Relaxed structures from a DFT study of these cases:
- MoO2Cl2 adsorbed on Si(110), with one H on each top Si atom
- the reaction Si-H* + MoO2Cl2 → Si-(MoO2Cl2·H)* on Si(110), with one H on each top Si atom
- the reaction Si-H* + MoO2Cl2 → Si-MoO2Cl* + HCl on Si(110), with one H on each top Si atom
- the reaction Si-H* + MoO2Cl2 → Si-Cl* + MoHO2Cl on Si(110), with one H on each top Si atom

They can include metastable forms and reference structures, such as a clean host or a free molecule. Learned potentials proposed many of the starting structures, and made any amorphous part.

A slab (Cl2H24MoO2Si60), relaxed in r2SCAN+rVV10 with the first 24 atoms held:
89
Lattice="11.531 0 0 0 10.8715 0 0 0 27.5" pbc="T T F"
H 0 0.874 6
H 3.844 0.874 6
H 7.687 0.874 6
H 1.922 3.203 6
H 5.766 3.203 6
H 9.609 3.203 6
H 0 6.31 6
H 3.844 6.31 6
H 7.687 6.31 6
H 1.922 8.639 6
H 5.766 8.639 6
H 9.609 8.639 6
Si 0 0 7.214
Si 3.844 0 7.214
Si 7.687 0 7.214
Si 1.922 4.077 7.214
Si 5.766 4.077 7.214
Si 9.609 4.077 7.214
Si 0 5.436 7.214
Si 3.844 5.436 7.214
Si 7.687 5.436 7.214
Si 1.922 9.513 7.214
Si 5.766 9.513 7.214
Si 9.609 9.513 7.214
Si 0 1.359 9.131
Si 3.844 1.36 9.128
Si 7.687 1.36 9.128
Si 1.922 2.717 9.129
Si 5.766 2.717 9.128
Si 9.609 2.717 9.129
Si 0 6.796 9.126
Si 3.843 6.795 9.128
Si 7.688 6.795 9.128
Si 1.922 8.155 9.128
Si 5.766 8.154 9.13
Si 9.609 8.155 9.129
Si 3.843 0.003 11.048
Si 7.688 0.003 11.048
Si 5.765 4.075 11.046
Si 0 5.433 11.04
Si 3.843 5.433 11.045
Si 7.688 5.433 11.045
Si 1.921 9.516 11.046
Si 5.765 9.516 11.048
Si 9.61 9.516 11.046
Si 0 0.004 11.055
Si 1.92 4.074 11.051
Si 9.61 4.074 11.051
Si 0 1.351 12.988
Si 3.842 1.36 12.97
Si 7.689 1.36 12.97
Si 1.919 2.72 12.977
Si 5.765 2.716 12.966
Si 9.612 2.72 12.977
Si 0 6.8 12.951
Si 3.844 6.795 12.96
Si 7.686 6.794 12.96
Si 1.924 8.155 12.963
Si 5.765 8.155 12.966
Si 9.606 8.155 12.963
Si 1.926 4.096 14.888
Si 5.765 4.084 14.874
Si 9.605 4.095 14.888
Si 0 5.432 14.857
Si 3.851 5.435 14.874
Si 7.68 5.435 14.875
Si 1.928 9.509 14.882
Si 5.765 9.52 14.878
Si 9.602 9.509 14.882
Si 0 10.843 14.901
Si 3.843 10.861 14.877
Si 7.688 10.861 14.877
H -0.001 6.349 16.043
H 0 0.847 16.112
H 3.843 0.862 16.091
H 7.688 0.863 16.091
H 1.916 3.222 16.101
H 5.765 3.214 16.091
H 9.615 3.222 16.101
H 3.871 6.32 16.077
H 7.66 6.32 16.078
H 1.959 8.619 16.081
H 5.766 8.646 16.091
H 9.572 8.619 16.081
O 11.529 8.375 17.99
Cl 1.887 5.774 18.442
Cl 9.645 5.77 18.442
Mo -0.001 6.934 18.85
O -0.001 7.356 20.471

A slab (Cl2H24MoO2Si60), relaxed in r2SCAN+rVV10 with the first 24 atoms held:
89
Lattice="11.531 0 0 0 10.8715 0 0 0 27.5" pbc="T T F"
H 0 0.874 6
H 3.844 0.874 6
H 7.687 0.874 6
H 1.922 3.203 6
H 5.766 3.203 6
H 9.609 3.203 6
H 0 6.31 6
H 3.844 6.31 6
H 7.687 6.31 6
H 1.922 8.639 6
H 5.766 8.639 6
H 9.609 8.639 6
Si 0 0 7.214
Si 3.844 0 7.214
Si 7.687 0 7.214
Si 1.922 4.077 7.214
Si 5.766 4.077 7.214
Si 9.609 4.077 7.214
Si 0 5.436 7.214
Si 3.844 5.436 7.214
Si 7.687 5.436 7.214
Si 1.922 9.513 7.214
Si 5.766 9.513 7.214
Si 9.609 9.513 7.214
Si 0 1.359 9.128
Si 3.843 1.361 9.125
Si 7.688 1.359 9.13
Si 1.921 2.719 9.129
Si 5.766 2.719 9.129
Si 9.61 2.719 9.129
Si 0 6.795 9.129
Si 3.843 6.795 9.13
Si 7.688 6.795 9.128
Si 1.922 8.153 9.13
Si 5.766 8.153 9.128
Si 9.609 8.153 9.128
Si 1.922 4.079 11.048
Si 5.765 4.08 11.047
Si 9.61 4.079 11.049
Si 7.687 5.437 11.048
Si 5.766 9.511 11.047
Si 9.61 9.511 11.048
Si 0 10.87 11.044
Si 3.843 10.868 11.037
Si 7.688 10.87 11.048
Si 0.001 5.439 11.051
Si 3.842 5.439 11.052
Si 1.922 9.51 11.051
Si 3.844 1.359 12.949
Si 7.687 1.357 12.968
Si 11.53 1.355 12.962
Si 1.92 2.715 12.964
Si 5.766 2.717 12.963
Si 9.61 2.716 12.966
Si 0.003 6.797 12.973
Si 3.841 6.797 12.977
Si 7.687 6.796 12.968
Si 1.923 8.164 12.983
Si 5.764 8.156 12.97
Si 9.61 8.154 12.971
Si 11.523 0.004 14.882
Si 1.923 4.076 14.88
Si 5.767 4.081 14.875
Si 9.61 4.082 14.877
Si 0.002 5.422 14.88
Si 3.844 5.421 14.885
Si 7.689 5.424 14.876
Si 1.917 9.536 14.9
Si 5.767 9.52 14.885
Si 9.609 9.523 14.88
Si 3.848 10.865 14.857
Si 7.687 10.864 14.881
H 3.865 0.923 16.03
H 7.686 0.868 16.094
H 11.496 0.9 16.075
H 1.92 3.196 16.091
H 5.775 3.201 16.084
H 9.607 3.209 16.091
H 0.003 6.292 16.096
H 3.844 6.289 16.103
H 7.69 6.294 16.092
H 5.763 8.639 16.09
H 9.61 8.65 16.093
H 1.933 8.657 16.107
O 1.821 0.212 17.989
O 4.309 10.067 18.242
Cl 4.112 2.426 18.65
Mo 3.256 0.353 18.848
Cl 2.851 10.775 21.013

A slab (Cl2H24MoO2Si60), relaxed in r2SCAN+rVV10 with the first 24 atoms held:
89
Lattice="11.531 0 0 0 10.8715 0 0 0 27.5" pbc="T T F"
H 0 0.874 6
H 3.844 0.874 6
H 7.687 0.874 6
H 1.922 3.203 6
H 5.766 3.203 6
H 9.609 3.203 6
H 0 6.31 6
H 3.844 6.31 6
H 7.687 6.31 6
H 1.922 8.639 6
H 5.766 8.639 6
H 9.609 8.639 6
Si 0 0 7.214
Si 3.844 0 7.214
Si 7.687 0 7.214
Si 1.922 4.077 7.214
Si 5.766 4.077 7.214
Si 9.609 4.077 7.214
Si 0 5.436 7.214
Si 3.844 5.436 7.214
Si 7.687 5.436 7.214
Si 1.922 9.513 7.214
Si 5.766 9.513 7.214
Si 9.609 9.513 7.214
Si 0 1.359 9.129
Si 3.844 1.359 9.129
Si 7.687 1.359 9.129
Si 1.922 2.717 9.128
Si 5.766 2.718 9.128
Si 9.609 2.717 9.127
Si 0 6.796 9.128
Si 3.844 6.796 9.128
Si 7.687 6.795 9.129
Si 1.922 8.154 9.129
Si 5.766 8.154 9.129
Si 9.609 8.154 9.129
Si 3.845 0 11.049
Si 7.685 0 11.049
Si 1.921 4.077 11.045
Si 5.765 4.079 11.046
Si 9.609 4.077 11.045
Si 0 5.437 11.047
Si 3.843 5.436 11.047
Si 7.688 5.436 11.048
Si 1.923 9.513 11.048
Si 9.608 9.513 11.048
Si 0 10.87 11.047
Si 5.765 9.51 11.051
Si 0 1.357 12.965
Si 3.844 1.36 12.968
Si 7.686 1.36 12.968
Si 1.921 2.717 12.962
Si 5.765 2.722 12.966
Si 9.61 2.717 12.962
Si 0 6.798 12.966
Si 3.842 6.792 12.969
Si 7.689 6.792 12.97
Si 1.922 8.155 12.968
Si 5.765 8.151 12.972
Si 9.608 8.155 12.969
Si 1.916 4.08 14.872
Si 5.765 4.101 14.871
Si 9.615 4.08 14.872
Si 0 5.428 14.874
Si 3.833 5.43 14.886
Si 7.697 5.429 14.887
Si 1.922 9.523 14.88
Si 5.765 9.518 14.883
Si 9.608 9.523 14.88
Si 0 10.865 14.879
Si 3.845 10.864 14.879
Si 7.685 10.864 14.879
H 0 0.869 16.091
H 3.846 0.87 16.09
H 7.684 0.87 16.09
H 1.902 3.2 16.079
H 5.765 3.198 16.068
H 9.63 3.199 16.079
H 0 6.298 16.09
H 3.819 6.31 16.091
H 7.711 6.31 16.092
H 1.922 8.649 16.093
H 5.765 8.644 16.096
H 9.609 8.649 16.093
O 5.758 5.514 17.998
Cl 3.883 2.923 18.505
Cl 7.658 2.94 18.499
Mo 5.766 4.095 18.896
O 5.766 4.556 20.505

A slab (Cl2H24MoO2Si60), relaxed in r2SCAN+rVV10 with the first 24 atoms held:
89
Lattice="11.531 0 0 0 10.8715 0 0 0 27.5" pbc="T T F"
H 0 0.874 6
H 3.844 0.874 6
H 7.687 0.874 6
H 1.922 3.203 6
H 5.766 3.203 6
H 9.609 3.203 6
H 0 6.31 6
H 3.844 6.31 6
H 7.687 6.31 6
H 1.922 8.639 6
H 5.766 8.639 6
H 9.609 8.639 6
Si 0 0 7.214
Si 3.844 0 7.214
Si 7.687 0 7.214
Si 1.922 4.077 7.214
Si 5.766 4.077 7.214
Si 9.609 4.077 7.214
Si 0 5.436 7.214
Si 3.844 5.436 7.214
Si 7.687 5.436 7.214
Si 1.922 9.513 7.214
Si 5.766 9.513 7.214
Si 9.609 9.513 7.214
Si 0.001 1.358 9.129
Si 3.845 1.361 9.128
Si 7.687 1.359 9.129
Si 1.921 2.717 9.126
Si 5.766 2.719 9.13
Si 9.61 2.718 9.129
Si -0.001 6.796 9.128
Si 3.844 6.794 9.131
Si 7.688 6.795 9.128
Si 1.922 8.153 9.128
Si 5.765 8.153 9.127
Si 9.609 8.154 9.128
Si 0 -0.001 11.049
Si 7.686 0 11.048
Si 1.92 4.08 11.039
Si 5.767 4.079 11.05
Si 9.611 4.077 11.049
Si -0.001 5.44 11.047
Si 7.69 5.436 11.047
Si 1.922 9.511 11.049
Si 5.766 9.509 11.048
Si 9.608 9.514 11.046
Si 3.844 10.866 11.045
Si 3.844 5.436 11.053
Si 3.841 1.378 12.952
Si 7.688 1.357 12.968
Si 11.529 1.358 12.968
Si 1.912 2.725 12.956
Si 5.772 2.724 12.972
Si 9.608 2.72 12.97
Si 3.843 6.778 12.987
Si 7.694 6.795 12.965
Si 11.529 6.801 12.968
Si 5.763 8.141 12.961
Si 1.929 8.152 12.968
Si 9.61 8.162 12.968
Si 3.849 10.852 14.846
Si 1.905 4.078 14.87
Si 5.775 4.084 14.888
Si 9.607 4.09 14.88
Si 3.838 5.406 14.906
Si 7.688 5.436 14.878
Si 11.527 5.434 14.875
Si 1.913 9.52 14.884
Si 5.776 9.513 14.868
Si 9.608 9.524 14.884
Si 7.689 10.869 14.884
Si 11.527 10.87 14.886
H 0 0.873 16.098
H 7.682 0.875 16.092
H 1.855 3.171 16.052
H 5.82 3.204 16.092
H 9.609 3.217 16.093
H 0.002 6.306 16.089
H 3.832 6.287 16.113
H 7.69 6.314 16.087
H 1.931 8.644 16.094
H 9.61 8.646 16.094
H 5.737 8.657 16.093
O 3.913 0.969 16.198
H 3.336 10.38 17.78
Mo 4.14 0.969 18.053
O 5.751 0.587 18.209
Cl 3.537 3.161 18.361
Cl 3.301 0.33 20.083

A slab (Cl2H24MoO2Si60), relaxed in r2SCAN+rVV10 with the first 24 atoms held:
89
Lattice="11.531 0 0 0 10.8715 0 0 0 27.5" pbc="T T F"
H 0 0.874 6
H 3.844 0.874 6
H 7.687 0.874 6
H 1.922 3.203 6
H 5.766 3.203 6
H 9.609 3.203 6
H 0 6.31 6
H 3.844 6.31 6
H 7.687 6.31 6
H 1.922 8.639 6
H 5.766 8.639 6
H 9.609 8.639 6
Si 0 0 7.214
Si 3.844 0 7.214
Si 7.687 0 7.214
Si 1.922 4.077 7.214
Si 5.766 4.077 7.214
Si 9.609 4.077 7.214
Si 0 5.436 7.214
Si 3.844 5.436 7.214
Si 7.687 5.436 7.214
Si 1.922 9.513 7.214
Si 5.766 9.513 7.214
Si 9.609 9.513 7.214
Si 0 1.36 9.129
Si 3.844 1.361 9.126
Si 7.687 1.359 9.128
Si 1.922 2.719 9.129
Si 5.766 2.719 9.129
Si 9.609 2.718 9.129
Si 0 6.795 9.128
Si 3.844 6.795 9.129
Si 7.687 6.795 9.13
Si 1.922 8.153 9.127
Si 5.766 8.153 9.13
Si 9.609 8.154 9.129
Si 0 -0.001 11.048
Si 7.687 -0.001 11.046
Si 1.923 4.079 11.047
Si 5.765 4.078 11.049
Si 9.609 4.079 11.048
Si 0 5.436 11.047
Si 1.921 9.512 11.045
Si 9.609 9.511 11.049
Si 3.844 10.869 11.04
Si 3.845 5.439 11.051
Si 7.686 5.438 11.051
Si 5.766 9.511 11.051
Si 0 1.359 12.967
Si 3.843 1.357 12.955
Si 7.689 1.358 12.963
Si 1.922 2.718 12.965
Si 5.766 2.716 12.967
Si 9.609 2.718 12.966
Si 0 6.794 12.967
Si 3.846 6.797 12.973
Si 7.685 6.796 12.973
Si 1.922 8.153 12.965
Si 5.766 8.162 12.979
Si 9.609 8.153 12.97
Si 7.695 0.004 14.881
Si 1.922 4.084 14.876
Si 5.762 4.078 14.882
Si 9.608 4.082 14.878
Si -0.001 5.425 14.877
Si 3.844 5.427 14.883
Si 7.685 5.422 14.882
Si 1.916 9.515 14.879
Si 5.774 9.532 14.896
Si 9.61 9.524 14.878
Si 0.001 10.865 14.878
Si 3.839 10.855 14.859
H 3.816 0.9 16.042
H 0.006 0.867 16.093
H 7.715 0.891 16.081
H 1.921 3.205 16.087
H 5.759 3.2 16.094
H 9.612 3.209 16.091
H 3.843 6.299 16.098
H 7.685 6.294 16.097
H 11.529 6.297 16.092
H 1.912 8.635 16.085
H 5.771 8.655 16.105
H 9.61 8.652 16.093
O 5.756 0.498 18.076
O 3.723 9.595 18.076
Mo 4.325 0.087 18.848
Cl 2.839 1.777 18.762
Cl 4.773 10.446 20.99

A slab (Cl2H24MoO2Si60), relaxed in r2SCAN+rVV10 with the first 24 atoms held:
89
Lattice="11.531 0 0 0 10.8715 0 0 0 27.5" pbc="T T F"
H 0 0.874 6
H 3.844 0.874 6
H 7.687 0.874 6
H 1.922 3.203 6
H 5.766 3.203 6
H 9.609 3.203 6
H 0 6.31 6
H 3.844 6.31 6
H 7.687 6.31 6
H 1.922 8.639 6
H 5.766 8.639 6
H 9.609 8.639 6
Si 0 0 7.214
Si 3.844 0 7.214
Si 7.687 0 7.214
Si 1.922 4.077 7.214
Si 5.766 4.077 7.214
Si 9.609 4.077 7.214
Si 0 5.436 7.214
Si 3.844 5.436 7.214
Si 7.687 5.436 7.214
Si 1.922 9.513 7.214
Si 5.766 9.513 7.214
Si 9.609 9.513 7.214
Si -0.001 1.359 9.13
Si 3.844 1.359 9.128
Si 7.688 1.359 9.129
Si 1.922 2.716 9.126
Si 5.766 2.717 9.128
Si 9.609 2.718 9.131
Si 0 6.796 9.127
Si 3.844 6.796 9.129
Si 7.688 6.795 9.128
Si 1.922 8.154 9.129
Si 5.766 8.154 9.13
Si 9.609 8.154 9.128
Si 3.845 0 11.047
Si 1.921 4.076 11.043
Si 5.765 4.076 11.047
Si -0.001 5.434 11.042
Si 3.844 5.434 11.048
Si 7.687 5.434 11.045
Si 1.921 9.515 11.047
Si 5.767 9.514 11.049
Si 9.609 9.513 11.046
Si 7.689 0.003 11.051
Si 11.529 0.002 11.053
Si 9.609 4.075 11.053
Si 3.845 1.36 12.966
Si 7.69 1.364 12.972
Si 11.527 1.357 12.98
Si 1.92 2.715 12.96
Si 5.766 2.72 12.969
Si 9.611 2.729 12.985
Si 0.001 6.795 12.957
Si 3.844 6.793 12.968
Si 7.686 6.79 12.964
Si 1.923 8.153 12.963
Si 5.766 8.153 12.967
Si 9.607 8.15 12.962
Si 1.928 4.078 14.871
Si 5.767 4.086 14.88
Si 9.605 4.101 14.904
Si 0.009 5.425 14.865
Si 3.844 5.426 14.881
Si 7.68 5.44 14.886
Si 1.926 9.516 14.875
Si 5.765 9.521 14.878
Si 9.602 9.512 14.875
Si 3.844 10.864 14.875
Si 7.687 10.863 14.878
Si 11.529 10.85 14.889
H 11.528 0.848 16.106
H 3.841 0.864 16.09
H 7.692 0.86 16.095
H 1.927 3.183 16.066
H 5.765 3.211 16.092
H 9.618 3.22 16.111
H 0.043 6.339 16.054
H 3.835 6.298 16.096
H 7.652 6.334 16.08
H 1.946 8.632 16.081
H 5.764 8.649 16.093
H 9.582 8.623 16.077
O 9.565 5.752 17.987
Cl 11.511 8.315 18.457
Cl 1.039 4.708 18.613
Mo 10.902 6.193 18.901
O 10.419 6.122 20.503

A slab (Cl2H24MoO2Si60), relaxed in r2SCAN+rVV10 with the first 24 atoms held:
89
Lattice="11.531 0 0 0 10.8715 0 0 0 27.5" pbc="T T F"
H 0 0.874 6
H 3.844 0.874 6
H 7.687 0.874 6
H 1.922 3.203 6
H 5.766 3.203 6
H 9.609 3.203 6
H 0 6.31 6
H 3.844 6.31 6
H 7.687 6.31 6
H 1.922 8.639 6
H 5.766 8.639 6
H 9.609 8.639 6
Si 0 0 7.214
Si 3.844 0 7.214
Si 7.687 0 7.214
Si 1.922 4.077 7.214
Si 5.766 4.077 7.214
Si 9.609 4.077 7.214
Si 0 5.436 7.214
Si 3.844 5.436 7.214
Si 7.687 5.436 7.214
Si 1.922 9.513 7.214
Si 5.766 9.513 7.214
Si 9.609 9.513 7.214
Si 0 1.361 9.126
Si 3.844 1.36 9.129
Si 7.687 1.359 9.131
Si 1.922 2.717 9.126
Si 5.766 2.718 9.131
Si 9.608 2.717 9.128
Si 0 6.794 9.13
Si 3.844 6.795 9.127
Si 7.687 6.794 9.13
Si 1.922 8.154 9.13
Si 5.766 8.154 9.127
Si 9.608 8.153 9.126
Si -0.001 0.002 11.043
Si 1.923 4.075 11.044
Si 0 5.432 11.049
Si 3.845 5.432 11.043
Si 7.688 5.43 11.049
Si 1.922 9.517 11.049
Si 5.764 9.516 11.043
Si 9.608 9.518 11.038
Si 3.845 0.006 11.052
Si 7.684 0.004 11.055
Si 5.767 4.073 11.054
Si 9.608 4.071 11.051
Si 7.683 1.341 12.996
Si 0.001 1.357 12.964
Si 3.847 1.363 12.977
Si 1.92 2.716 12.962
Si 5.772 2.726 12.986
Si 9.602 2.708 12.97
Si 0 6.792 12.966
Si 3.838 6.794 12.956
Si 7.692 6.81 12.958
Si 1.92 8.157 12.968
Si 5.759 8.154 12.957
Si 9.618 8.161 12.952
Si 1.911 4.078 14.871
Si 5.751 4.114 14.899
Si 9.613 4.078 14.882
Si 3.814 5.442 14.873
Si 7.7 5.438 14.871
Si 11.528 5.43 14.881
Si 1.923 9.519 14.883
Si 5.756 9.508 14.873
Si 9.631 9.506 14.87
Si 7.694 10.831 14.912
Si 0.005 10.866 14.875
Si 3.843 10.862 14.886
H 9.69 8.591 16.045
H 7.69 0.841 16.117
H 3.852 0.86 16.101
H 11.529 0.869 16.086
H 1.921 3.208 16.086
H 5.777 3.249 16.118
H 9.595 3.214 16.101
H 0.002 6.298 16.097
H 3.747 6.336 16.068
H 1.92 8.646 16.095
H 5.699 8.591 16.057
O 7.748 6.385 16.255
H 5.698 6.044 17.049
Mo 6.951 6.787 17.897
Cl 7.863 8.88 18.185
O 7.536 5.599 18.9
Cl 4.996 7.387 18.943

A slab (ClH23MoO2Si60), relaxed in r2SCAN+rVV10 with the first 24 atoms held:
87
Lattice="11.531 0 0 0 10.8715 0 0 0 27.5" pbc="T T F"
H 0 0.874 6
H 3.844 0.874 6
H 7.687 0.874 6
H 1.922 3.203 6
H 5.766 3.203 6
H 9.609 3.203 6
H 0 6.31 6
H 3.844 6.31 6
H 7.687 6.31 6
H 1.922 8.639 6
H 5.766 8.639 6
H 9.609 8.639 6
Si 0 0 7.214
Si 3.844 0 7.214
Si 7.687 0 7.214
Si 1.922 4.077 7.214
Si 5.766 4.077 7.214
Si 9.609 4.077 7.214
Si 0 5.436 7.214
Si 3.844 5.436 7.214
Si 7.687 5.436 7.214
Si 1.922 9.513 7.214
Si 5.766 9.513 7.214
Si 9.609 9.513 7.214
Si 0 1.359 9.129
Si 3.844 1.361 9.125
Si 7.688 1.359 9.13
Si 1.921 2.718 9.128
Si 5.767 2.718 9.128
Si 9.609 2.718 9.13
Si -0.001 6.795 9.129
Si 3.844 6.795 9.129
Si 7.689 6.795 9.129
Si 1.921 8.153 9.128
Si 5.766 8.153 9.128
Si 9.609 8.155 9.129
Si -0.001 0 11.05
Si 1.92 4.079 11.045
Si 5.767 4.08 11.044
Si 3.843 5.436 11.047
Si 7.689 5.438 11.049
Si 1.921 9.511 11.048
Si 5.767 9.51 11.047
Si 3.844 10.866 11.038
Si 7.688 0 11.05
Si 9.61 4.077 11.05
Si -0.001 5.439 11.05
Si 9.609 9.512 11.05
Si 3.843 1.366 12.948
Si 0 1.359 12.97
Si 7.687 1.358 12.971
Si 1.919 2.721 12.963
Si 5.768 2.721 12.961
Si 9.609 2.719 12.972
Si -0.001 6.797 12.973
Si 3.843 6.785 12.974
Si 7.69 6.793 12.972
Si 5.763 8.147 12.964
Si 1.927 8.152 12.968
Si 9.609 8.159 12.975
Si 3.847 10.857 14.849
Si 0 0 14.887
Si 1.917 4.082 14.878
Si 5.768 4.082 14.874
Si 9.609 4.085 14.884
Si -0.001 5.429 14.884
Si 3.843 5.421 14.892
Si 7.688 5.427 14.885
Si 1.917 9.52 14.883
Si 5.771 9.512 14.878
Si 9.608 9.528 14.888
Si 7.684 10.87 14.888
H 0.009 0.875 16.098
H 7.672 0.872 16.1
H 1.901 3.185 16.078
H 5.779 3.181 16.076
H 9.611 3.209 16.095
H 0.004 6.302 16.097
H 3.845 6.309 16.092
H 7.683 6.302 16.097
H 1.941 8.654 16.101
H 5.746 8.65 16.099
H 9.609 8.651 16.098
O 3.864 0.947 16.216
Mo 3.971 1.76 17.874
Cl 3.863 3.924 18.484
O 4.125 0.704 19.142

A slab (ClH23MoO2Si60, net moment 2 μB), relaxed in r2SCAN+rVV10 with the first 24 atoms held:
87
Lattice="11.531 0 0 0 10.8715 0 0 0 27.5" pbc="T T F"
H 0 0.874 6
H 3.844 0.874 6
H 7.687 0.874 6
H 1.922 3.203 6
H 5.766 3.203 6
H 9.609 3.203 6
H 0 6.31 6
H 3.844 6.31 6
H 7.687 6.31 6
H 1.922 8.639 6
H 5.766 8.639 6
H 9.609 8.639 6
Si 0 0 7.214
Si 3.844 0 7.214
Si 7.687 0 7.214
Si 1.922 4.077 7.214
Si 5.766 4.077 7.214
Si 9.609 4.077 7.214
Si 0 5.436 7.214
Si 3.844 5.436 7.214
Si 7.687 5.436 7.214
Si 1.922 9.513 7.214
Si 5.766 9.513 7.214
Si 9.609 9.513 7.214
Si 0 1.358 9.13
Si 3.843 1.361 9.124
Si 7.689 1.36 9.129
Si 1.92 2.719 9.129
Si 5.766 2.717 9.126
Si 9.611 2.719 9.131
Si -0.001 6.795 9.129
Si 3.843 6.796 9.129
Si 7.689 6.795 9.129
Si 1.92 8.153 9.13
Si 5.766 8.152 9.128
Si 9.61 8.155 9.129
Si 1.92 4.079 11.048
Si 5.766 4.083 11.04
Si 3.841 5.437 11.049
Si 7.691 5.437 11.05
Si 5.765 9.508 11.048
Si 3.842 10.863 11.033
Si 7.687 10.869 11.046
Si 0 0 11.052
Si 9.614 4.08 11.051
Si 0.003 5.445 11.054
Si 1.921 9.509 11.051
Si 9.609 9.512 11.05
Si 3.836 1.351 12.945
Si 5.761 2.704 12.943
Si 0.002 1.358 12.972
Si 7.69 1.355 12.965
Si 1.921 2.721 12.967
Si 9.61 2.718 12.969
Si 0.006 6.807 12.976
Si 3.841 6.787 12.977
Si 7.688 6.794 12.972
Si 5.762 8.147 12.968
Si 1.933 8.17 12.987
Si 9.61 8.16 12.976
Si 5.756 4.102 14.825
Si 0.004 0.001 14.892
Si 3.869 0.029 14.889
Si 1.906 4.077 14.887
Si 9.611 4.081 14.884
Si 3.825 5.425 14.902
Si 7.691 5.424 14.887
Si 11.527 5.435 14.882
Si 1.94 9.547 14.906
Si 5.767 9.516 14.877
Si 9.615 9.528 14.888
Si 7.688 10.863 14.877
H 7.679 0.879 16.082
H 11.52 0.884 16.097
H 1.877 3.195 16.09
H 5.806 3.157 16.067
H 9.612 3.209 16.097
H 3.86 6.313 16.099
H 7.661 6.288 16.105
H 11.526 6.303 16.098
H 5.766 8.649 16.095
H 1.936 8.666 16.113
H 9.607 8.651 16.098
O 3.938 1.062 16.17
Mo 4.909 1.997 17.535
Cl 4.054 3.956 18.384
O 6.017 1.203 18.489

A slab (ClH23MoO2Si60), relaxed in r2SCAN+rVV10 with the first 24 atoms held:
87
Lattice="11.531 0 0 0 10.8715 0 0 0 27.5" pbc="T T F"
H 0 0.874 6
H 3.844 0.874 6
H 7.687 0.874 6
H 1.922 3.203 6
H 5.766 3.203 6
H 9.609 3.203 6
H 0 6.309 6
H 3.844 6.309 6
H 7.687 6.309 6
H 1.922 8.639 6
H 5.766 8.639 6
H 9.609 8.639 6
Si 0 0 7.214
Si 3.844 0 7.214
Si 7.687 0 7.214
Si 1.922 4.077 7.214
Si 5.766 4.077 7.214
Si 9.609 4.077 7.214
Si 0 5.436 7.214
Si 3.844 5.436 7.214
Si 7.687 5.436 7.214
Si 1.922 9.513 7.214
Si 5.766 9.513 7.214
Si 9.609 9.513 7.214
Si 0.001 1.36 9.126
Si 3.843 1.358 9.136
Si 7.687 1.359 9.127
Si 1.922 2.717 9.129
Si 5.765 2.716 9.128
Si 9.609 2.715 9.125
Si 0.001 6.795 9.129
Si 3.843 6.794 9.129
Si 7.686 6.795 9.128
Si 1.923 8.155 9.128
Si 5.764 8.155 9.126
Si 9.61 8.154 9.128
Si 0.001 0.006 11.046
Si 7.688 0.006 11.049
Si 5.763 4.071 11.048
Si 9.608 4.071 11.044
Si 3.843 5.431 11.046
Si 7.688 5.429 11.042
Si 11.529 5.427 11.044
Si 1.921 9.517 11.047
Si 5.766 9.519 11.041
Si 9.611 9.519 11.043
Si 3.843 0.005 11.069
Si 1.924 4.071 11.051
Si 1.914 8.134 12.946
Si 5.768 8.141 12.939
Si 3.844 1.381 12.997
Si 7.688 1.362 12.972
Si 11.529 1.36 12.969
Si 1.913 2.729 12.987
Si 5.774 2.731 12.985
Si 9.609 2.722 12.972
Si 3.844 6.789 12.963
Si 7.697 6.795 12.954
Si 11.521 6.786 12.96
Si 9.61 8.159 12.957
Si 1.923 4.105 14.893
Si 5.779 4.111 14.887
Si 9.61 4.092 14.882
Si 3.849 5.441 14.885
Si 7.698 5.448 14.873
Si 11.528 5.438 14.881
Si 1.897 9.493 14.857
Si 5.785 9.491 14.857
Si 9.608 9.516 14.873
Si 3.839 10.82 14.876
Si 7.687 10.862 14.879
Si 11.524 10.866 14.878
H 7.669 0.853 16.098
H 11.522 0.865 16.089
H 1.917 3.234 16.104
H 5.804 3.245 16.097
H 9.602 3.217 16.093
H 3.847 6.331 16.086
H 7.705 6.33 16.079
H 11.519 6.325 16.084
H 1.898 8.624 16.074
H 5.793 8.603 16.056
H 9.608 8.64 16.083
Mo 3.755 0.496 17.36
O 2.23 1.171 17.605
O 4.935 1.659 17.668
Cl 4.068 9.457 18.532
